Relaxed structures from a DFT study of O on N's site in a stack of amorphous HfO2 between TiN(001) electrodes with 5.2 more O per nm²

They can include metastable forms and reference structures, such as a clean host or a free molecule. Learned potentials proposed many of the starting structures, and made any amorphous part.

A periodic cell (Hf53N64O119Ti65), relaxed in r2SCAN:
301
Lattice="10.79 0 0 0 10.79 0 0.7237 -0.3621 28.615" pbc="T T T"
Ti 10.072 3.129 0.047
N 2.099 10.214 0.021
Ti 4.292 10.671 0.018
N 3.882 1.911 0.12
N 9.673 5.21 0.084
N 2.995 6.072 0.107
N 7.199 6.883 0.121
Ti 2.5 8.156 0.057
N 8.849 9.371 0.112
N 6.334 0.258 0.213
N 10.456 1.087 0.224
N 7.981 2.724 0.225
N 1.35 3.545 0.195
N 5.536 4.39 0.177
N 0.509 7.716 0.159
N 4.748 8.567 0.161
Ti 6.377 0.272 2.146
N 8.405 0.656 2.228
Ti 10.449 1.053 2.237
N 1.772 1.487 2.184
Ti 3.9 1.9 2.231
N 5.931 2.306 2.223
Ti 7.965 2.708 2.237
N 10.07 3.152 2.198
Ti 1.376 3.565 2.247
N 3.44 3.983 2.172
Ti 5.518 4.372 2.222
N 7.597 4.81 2.195
Ti 9.675 5.233 2.242
N 0.94 5.642 2.183
Ti 2.991 6.066 2.22
N 5.105 6.478 2.184
Ti 7.219 6.895 2.23
N 9.243 7.302 2.189
Ti 0.475 7.731 2.212
N 2.593 8.146 2.162
Ti 4.716 8.574 2.206
N 6.776 8.975 2.189
Ti 8.851 9.392 2.22
N 0.1 9.797 2.242
Ti 2.133 10.205 2.205
N 4.266 10.626 2.172
Ti 1.748 1.487 4.32
N 3.856 1.901 4.335
Ti 10.056 3.135 4.32
N 1.358 3.568 4.346
Ti 3.452 3.963 4.306
N 5.512 4.398 4.327
Ti 7.585 4.829 4.335
N 9.662 5.233 4.331
Ti 0.943 5.641 4.318
N 3.019 6.051 4.312
Ti 5.098 6.446 4.335
N 7.176 6.881 4.314
N 0.531 7.723 4.334
Ti 2.618 8.151 4.312
N 4.685 8.559 4.316
Ti 6.758 8.888 4.332
N 8.823 9.39 4.337
N 2.178 10.214 4.321
Ti 4.176 10.627 4.285
O 6.341 0.249 4.354
Ti 8.498 0.667 4.372
N 10.493 1.079 4.354
Ti 5.926 2.4 4.36
N 7.992 2.728 4.351
Ti 9.241 7.326 4.359
Ti 0.126 9.81 4.373
Ti 1.373 3.574 6.441
Ti 5.502 4.341 6.425
Ti 9.692 5.196 6.439
Ti 2.982 6.033 6.407
N 5.096 6.467 6.439
Ti 7.203 6.904 6.407
Ti 0.52 7.712 6.445
Ti 4.69 8.6 6.409
Ti 2.223 10.23 6.445
N 4.276 10.631 6.431
N 8.399 0.666 6.502
Ti 10.495 1.121 6.458
N 1.778 1.501 6.485
Ti 3.85 1.894 6.46
N 5.926 2.299 6.495
Ti 8.003 2.708 6.46
N 10.081 3.155 6.472
N 3.438 3.972 6.463
N 7.59 4.809 6.473
N 0.942 5.642 6.474
N 9.25 7.317 6.492
N 2.606 8.139 6.463
N 6.743 8.979 6.487
Ti 8.784 9.417 6.451
N 10.908 9.806 6.503
Ti 6.313 0.254 6.592
N 3.002 6.023 8.447
N 10.517 1.102 8.53
N 3.827 1.916 8.508
N 7.991 2.748 8.519
N 5.548 4.351 8.515
N 9.645 5.24 8.479
Ti 5.103 6.412 8.518
N 7.177 6.89 8.46
N 0.545 7.754 8.543
N 4.652 8.543 8.518
N 2.219 10.233 8.501
N 6.319 0.237 8.555
N 1.381 3.575 8.554
Ti 2.661 8.132 8.619
N 8.797 9.388 8.56
Ti 7.633 4.833 8.685
Ti 0.962 5.625 8.73
Ti 9.207 7.364 8.654
Ti 10.943 9.839 8.661
Ti 8.454 0.662 8.837
Ti 1.76 1.528 8.839
Ti 5.941 2.345 8.822
Ti 6.663 8.882 8.8
Ti 10.063 3.161 8.888
Ti 3.42 3.968 8.865
Ti 4.209 -0.084 9.025
O 5.055 6.142 10.355
O 0.683 5.795 10.499
O 2.663 7.975 10.497
O 0.277 9.801 10.526
O 8.625 0.831 10.569
O 5.709 2.431 10.608
O 9.968 3.419 10.595
O 3.692 3.845 10.648
O 7.639 4.917 10.58
O 9.335 7.372 10.568
O 6.394 8.533 10.611
O 4.151 0.221 10.724
O 1.848 1.483 10.714
Hf 5.779 4.423 11.329
Hf 0.658 7.848 11.287
Hf 9.632 5.243 11.596
Hf 4.386 7.596 11.604
Hf 7.955 8.438 11.94
Hf 3.739 2.028 11.962
Hf 0.983 0.203 12.091
O 7.365 10.392 12.404
Hf 8.43 1.35 12.495
O 7.283 2.931 12.567
O 5.498 6.101 12.728
O 10.905 6.565 12.711
O 9.751 8.921 12.694
O 1.61 9.126 12.65
O 8.31 6.491 12.826
O 2.989 6.806 12.859
O 10.434 1.383 12.986
O 2.389 3.458 13.032
O 4.839 3.647 13.026
O 4.538 9.009 12.982
O 2.54 0.851 13.172
O 9.996 4.168 13.18
O 4.971 1.152 13.582
O 6.998 8.294 13.749
Hf 3.371 5.142 13.919
Hf 6.099 10.131 14.027
Hf 0.675 3.289 14.124
Hf 9.761 7.46 14.148
Hf 2.828 8.615 14.253
Hf 6.276 2.796 14.421
Hf 6.649 6.314 14.43
O 7.513 1.089 14.469
O 7.392 4.475 14.716
O 1.608 4.944 14.978
O 0.811 7.81 14.974
Hf 3.322 0.946 15.197
O 4.914 5.228 15.238
O 4.386 9.858 15.254
O 1.882 10.124 15.26
O 3.208 7.017 15.494
O 9.26 8.893 15.513
O 1.711 2.11 15.585
O 8.559 6.478 15.557
O 10.163 3.317 15.818
O 10.098 0.664 15.864
O 4.765 2.397 15.873
O 6.837 9.94 16.009
O 6.191 7.325 16.195
Hf 11.006 9.568 16.295
O 7.381 2.713 16.441
Hf 8.708 4.523 16.369
Hf 8.204 0.729 16.533
Hf 1.376 6.483 16.539
Hf 11.159 2.008 17.147
Hf 4.569 6.392 17.082
Hf 7.896 8.219 17.055
O 3.548 0.434 17.206
O 10.492 5.519 17.174
Hf 5.085 9.821 17.308
O 0.63 8.04 17.536
Hf 5.676 2.748 17.689
O 4.024 8.242 17.709
O 8.989 9.897 17.759
O 0.786 0.073 17.854
O 6.455 0.786 17.912
O 5.773 4.755 17.853
O 2.736 5.802 17.88
O 9.355 1.68 18.137
O 8.418 4.32 18.34
O 8.189 6.689 18.306
O 6.512 8.863 18.499
O 1.743 2.234 18.621
Hf 2.643 0.421 19.041
Hf 9.964 5.896 19.097
O 4.523 2.04 19.231
O 10.687 3.938 19.433
O 4.928 6.471 19.377
O 4.554 10.241 19.446
Hf 10.083 10.493 19.421
O 6.816 2.842 19.645
Hf 6.876 5.478 19.592
Hf 8.885 2.857 19.857
O 9.681 8.381 19.873
Hf 6.285 0.663 19.987
Hf 2.924 6.109 20.007
O 0.925 6.542 19.999
O 1.315 9.904 19.981
O 2.952 4.11 20.145
Hf 5.254 8.358 20.249
O 8.316 0.665 20.337
O 10.593 1.515 20.482
Hf 1.278 2.966 20.607
O 8.678 5.07 20.628
O 7.144 7.289 20.594
O 3.065 8.017 20.782
O 2.661 1.345 20.863
Hf 4.467 3.038 21.019
Hf 0.781 8.319 21.078
O 5.667 4.653 21.328
O 6.429 9.757 21.268
Hf 8.491 8.473 21.609
O 10.159 9.903 21.578
O 5.528 1.435 21.75
O 8.909 2.885 21.967
O 0.592 4.308 22.036
O 2.989 5.91 22.138
O 9.879 7.139 22.129
O 5.222 7.418 22.157
Hf 9.579 0.967 22.359
O 3.876 9.992 22.411
O 3.04 2.994 22.563
Hf 9.439 4.992 22.653
Hf 2.726 0.817 22.866
O 0.704 1.405 22.999
O 1.404 8.363 23.022
O 8.147 10.311 22.959
Hf 3.474 7.857 23.064
Hf 5.808 -0.162 23.155
Hf 5.87 5.614 23.157
O 7.733 5.983 23.195
Hf 2.012 4.73 23.462
O 4.232 1.15 24.216
O 6.414 3.768 24.245
O 10.894 5.739 24.184
O 6.827 1.122 24.404
O 9.295 3.885 24.411
O 3.941 4.514 24.404
O 6.571 9.195 24.448
O 9.443 1.183 24.529
O 1.861 -0.046 24.567
O 2.414 6.613 24.613
O 4.965 6.801 24.572
O 9.65 8.83 24.601
O 4.026 9.08 24.682
O 1.219 3.352 24.846
Hf 11.222 7.714 24.757
Hf 4.867 2.829 25.1
Hf 8.303 10.17 25.114
Hf 11.4 1.456 25.213
Hf 7.923 2.626 25.236
Hf 10.498 4.609 25.947
Hf 5.581 8.268 25.947
Hf 3.672 5.778 26.066
Hf 2.95 9.931 26.099
O 1.226 8.83 26.363
O 6.233 2.525 26.562
O 10.171 6.665 26.561
O 10.245 -0.196 26.73
O 8.08 0.985 26.741
O 2.264 1.052 26.74
O 8.484 4.208 26.731
O 7.503 8.813 26.725
O 10.637 2.671 26.799
O 4.03 3.779 26.762
O 1.691 5.246 26.751
O 5.686 6.247 26.795
O 3.588 7.802 26.811
O 4.943 10.147 26.783
Ti 11.365 9.541 28.056
Ti 9.147 0.391 28.201
Ti 6.718 1.926 28.232
Ti 10.003 6.885 28.363
Ti 8.289 4.435 28.52
Ti 7.532 8.589 28.546
Ti 2.446 1.154 28.578
Ti 4.18 3.57 28.604
Ti 1.674 5.243 28.587
Ti 5.874 6.113 28.591
